Relaxed crystal structures

LiOH (P4/nmm), relaxed in optB86b-vdW:
{"group": "P4/nmm", "origin": 1, "cell": {"a": 3.536, "c": 4.268}, "sites": [["Li", "2a", 0, 0, 0], ["O", "2c", 0, 0.5, 0.1994], ["H", "2c", 0, 0.5, 0.4268]]}

Li(NH3)Cl (P21), relaxed in optB86b-vdW:
{"group": "P2_1", "cell": {"a": 3.819, "b": 5.547, "c": 6.819, "beta": 102.66}, "sites": [["Li", "2a", 0.1955, 0, 0.3639], ["N", "2a", 0.1061, 0.7426, 0.1463], ["H", "2a", 0.2329, 0.5866, 0.2056], ["H", "2a", 0.1787, 0.77, 0.0113], ["H", "2a", 0.8384, 0.6997, 0.1088], ["Cl", "2a", 0.3202, 0.7584, 0.6654]]}

LiOH·H2O (C2/m), relaxed in optB86b-vdW:
{"group": "C2/m", "cell": {"a": 7.367, "b": 8.295, "c": 3.172, "beta": 110.11}, "sites": [["Li", "4h", 0, 0.347, 0.5], ["O", "4i", 0.284, 0, 0.3933], ["O", "4g", 0, 0.2074, 0], ["H", "4i", 0.262, 0, 0.68], ["H", "8j", 0.1135, 0.1316, 0.1424]]}

LiOH·H2O (Cmc21), relaxed in optB86b-vdW:
{"group": "Cmc2_1", "cell": {"a": 3.404, "b": 11.471, "c": 4.71}, "sites": [["Li", "4a", 0, 0.0849, 0.836], ["O", "4a", 0, 0.0917, 0.2507], ["O", "4a", 0, 0.6404, 0.6563], ["H", "4a", 0, 0.7255, 0.6709], ["H", "8b", 0.2266, 0.1135, 0.3831]]}

LiOH·H2O (Pmn21), relaxed in optB86b-vdW:
{"group": "Pmn2_1", "cell": {"a": 3.518, "b": 5.799, "c": 4.291}, "sites": [["Li", "2a", 0, 0.1037, 0], ["O", "2a", 0, 0.339, 0.6631], ["O", "2a", 0, 0.8266, 0.7309], ["H", "2a", 0, 0.6643, 0.6608], ["H", "4b", 0.2153, 0.2892, 0.5252]]}

LiHS·H2O (Pmn21), relaxed in optB86b-vdW:
{"group": "Pmn2_1", "cell": {"a": 4.256, "b": 6.723, "c": 5.179}, "sites": [["Li", "2a", 0, 0.1426, 0], ["O", "2a", 0, 0.2908, 0.6835], ["S", "2a", 0, 0.8105, 0.7285], ["H", "2a", 0, 0.6074, 0.7288], ["H", "4b", 0.181, 0.2639, 0.5677]]}

LiHS·H2O (Cmc21), relaxed in optB86b-vdW:
{"group": "Cmc2_1", "cell": {"a": 4.269, "b": 13.164, "c": 5.119}, "sites": [["Li", "4a", 0, 0.0775, 0.847], ["O", "4a", 0, 0.0714, 0.2278], ["S", "4a", 0, 0.6309, 0.651], ["H", "4a", 0, 0.7337, 0.6475], ["H", "8b", 0.1835, 0.0984, 0.3293]]}

Li(NH3)Br (P21), relaxed in optB86b-vdW:
{"group": "P2_1", "cell": {"a": 4.082, "b": 5.765, "c": 7.058, "beta": 105.54}, "sites": [["Li", "2a", 0.1799, 0, 0.3571], ["N", "2a", 0.0837, 0.7543, 0.1452], ["H", "2a", 0.1906, 0.6004, 0.2057], ["H", "2a", 0.1739, 0.7823, 0.0242], ["H", "2a", 0.829, 0.7207, 0.0887], ["Br", "2a", 0.3383, 0.7664, 0.6796]]}

Li(NH3)Cl (P21), relaxed in r2SCAN+rVV10:
{"group": "P2_1", "cell": {"a": 3.791, "b": 5.513, "c": 6.759, "beta": 103.72}, "sites": [["Li", "2a", 0.189, 0, 0.3642], ["N", "2a", 0.0868, 0.7441, 0.144], ["H", "2a", 0.2049, 0.5864, 0.2048], ["H", "2a", 0.1659, 0.7703, 0.0117], ["H", "2a", 0.8168, 0.7076, 0.1002], ["Cl", "2a", 0.3275, 0.7588, 0.6676]]}
